Relaxed point defects in Tl2Re3Se6 (C2/c)

Each is one defect in a periodic cell, named by the atoms that it adds and removes. Nearby atoms may have rearranged, and its site needn't be the most stable one. Unless it was free, the lattice is the bulk crystal's, which may come from another functional.

One interstitial H atom (HRe24Se48Tl16, charge -1), loosely relaxed in r2SCAN:
89
Lattice="0 10.044 0 -0.1293 0 12.3587 17.4644 0 0.0342" pbc="T T T"
Tl 6.892 7.576 0.181
Re 11.54 8.452 0.195
Se 15.986 8.639 0.242
Re 2.825 3.518 0.373
Se 7.287 3.681 0.412
Se 12.975 0.438 0.72
Se 4.263 5.545 0.918
Re 12.372 6.068 0.91
Se 0.627 4.762 0.999
Se 9.4 9.727 0.965
Re 3.648 1.135 1.097
Re 13.807 8.209 1.483
Re 5.09 3.266 1.669
Se 14.586 5.868 2.073
Se 5.862 0.919 2.26
Se 11.145 4.152 2.339
Se 2.47 9.255 2.536
Se 11.612 7.745 2.625
Se 2.887 2.826 2.806
Tl 8.558 5.904 2.943
Tl 17.304 0.931 3.12
Tl 8.674 2.143 3.103
Tl 17.409 7.238 3.165
Se 14.288 2.603 3.267
H 16.456 4.269 3.357
Se 5.686 7.82 3.534
Se 14.826 9.081 3.727
Se 6.127 4.197 3.905
Se 11.386 0.771 4.017
Se 2.72 5.952 4.242
Re 12.202 3.125 4.536
Se 16.734 4.519 4.767
Re 3.546 8.293 4.771
Re 13.66 0.973 5.075
Se 13.105 5.402 5.203
Se 8.004 9.81 5.218
Re 4.993 6.16 5.308
Se 4.409 0.531 5.453
Re 14.541 3.345 5.666
Se 10.092 3.568 5.903
Tl 1.696 2.853 6.046
Tl 10.512 7.506 5.974
Re 5.867 8.544 5.952
Se 1.425 8.728 6.119
Se 15.902 1.266 6.265
Re 11.464 1.461 6.443
Tl 6.822 2.507 6.407
Tl 15.778 7.093 6.438
Se 7.241 6.436 6.493
Re 2.782 6.632 6.699
Se 12.927 9.47 6.942
Re 12.348 3.849 7.069
Se 9.329 0.191 7.179
Se 4.25 4.592 7.163
Re 3.664 9.018 7.31
Se 0.656 5.391 7.45
Re 13.791 1.712 7.612
Re 5.117 6.875 7.848
Se 14.637 4.059 8.1
Se 5.93 9.225 8.381
Se 11.221 5.814 8.474
Se 2.522 0.948 8.645
Se 11.658 2.201 8.854
Se 3.005 7.374 9.102
Tl 0.012 3.045 9.187
Tl 8.656 7.86 9.281
Tl 8.759 4.104 9.377
Tl 0.128 9.224 9.455
Se 14.453 7.209 9.575
Se 14.861 0.768 9.842
Se 5.727 2.277 9.756
Se 6.186 5.864 10.048
Se 11.466 9.097 10.118
Se 2.762 4.181 10.307
Re 12.252 6.755 10.712
Re 3.53 1.829 10.893
Re 13.682 8.897 11.278
Se 7.933 0.297 11.409
Se 16.731 5.314 11.381
Re 4.974 3.958 11.473
Se 13.092 4.482 11.467
Se 4.35 9.594 11.652
Se 10.059 6.336 11.972
Re 14.522 6.521 12.008
Se 1.345 1.406 12.146
Re 5.794 1.57 12.184
Tl 10.435 2.454 12.19
Tl 15.511 2.463 12.327
Tl 1.717 7.555 12.352

One interstitial H atom (HRe24Se48Tl16, atomic moments summing to 0.7 μB), loosely relaxed in r2SCAN:
89
Lattice="0 10.044 0 -0.1293 0 12.3587 17.4644 0 0.0342" pbc="T T T"
Tl 6.927 7.512 0.169
Se 15.98 8.665 0.2
Se 7.323 3.626 0.298
Re 11.525 8.518 0.308
Re 2.885 3.44 0.405
Se 12.988 0.5 0.811
Se 4.306 5.487 0.872
Re 12.376 6.135 0.984
Se 9.379 9.777 1.03
Re 3.726 1.068 1.077
Se 0.873 4.865 1.083
Re 13.835 8.263 1.523
Re 5.176 3.21 1.616
H 17.403 3.899 1.727
Se 14.637 5.917 2.073
Se 5.968 0.867 2.188
Se 11.233 4.203 2.407
Se 2.527 9.219 2.483
Se 11.679 7.813 2.735
Se 3.031 2.724 2.83
Tl 17.373 0.932 3.098
Tl 8.726 2.179 3.134
Tl 8.736 5.981 3.132
Tl 17.399 7.213 3.196
Se 14.482 2.81 3.452
Se 5.761 7.806 3.514
Se 6.226 4.195 3.82
Se 14.899 9.215 3.759
Se 11.513 0.91 4.024
Se 2.792 5.914 4.078
Re 12.295 3.25 4.619
Re 3.58 8.248 4.685
Re 13.74 1.113 5.17
Se 16.759 4.751 5.212
Re 5.021 6.109 5.228
Se 8.01 9.772 5.232
Se 4.413 0.476 5.442
Se 13.125 5.526 5.365
Re 14.574 3.495 5.887
Se 10.119 3.65 5.898
Re 5.858 8.487 5.949
Se 1.406 8.653 5.956
Tl 1.787 2.483 6.142
Tl 10.501 7.555 6.051
Tl 6.84 2.496 6.347
Tl 15.533 7.509 6.33
Se 15.931 1.39 6.454
Re 11.479 1.547 6.462
Se 7.214 6.379 6.505
Re 2.759 6.542 6.514
Se 4.203 4.506 7.03
Se 12.93 9.563 6.98
Se 9.327 0.265 7.182
Re 12.311 3.93 7.174
Se 0.569 5.293 7.168
Re 3.599 8.918 7.245
Re 13.757 1.797 7.727
Re 5.04 6.777 7.785
Se 14.539 4.136 8.323
Se 5.827 9.112 8.389
Se 11.11 5.854 8.575
Se 2.438 0.794 8.671
Se 11.572 2.238 8.892
Se 2.851 7.213 8.952
Tl 17.305 9.121 9.244
Tl 17.356 2.958 9.319
Tl 8.632 4.063 9.32
Tl 8.632 7.864 9.266
Se 14.298 7.307 9.568
Se 5.683 2.21 9.679
Se 14.799 0.848 9.943
Se 6.11 5.824 9.998
Se 11.376 9.184 10.236
Se 2.724 4.099 10.318
Re 12.161 6.833 10.789
Re 3.523 1.758 10.882
Se 16.538 5.288 11.224
Re 13.624 8.964 11.336
Se 7.972 0.243 11.412
Re 4.973 3.894 11.416
Se 12.996 4.551 11.51
Se 4.386 9.523 11.598
Re 14.469 6.574 11.984
Re 5.83 1.517 12.112
Se 10.021 6.412 12.116
Se 1.366 1.367 12.202
Tl 10.448 2.494 12.245
Tl 1.77 7.815 12.229
Tl 15.425 2.58 12.38
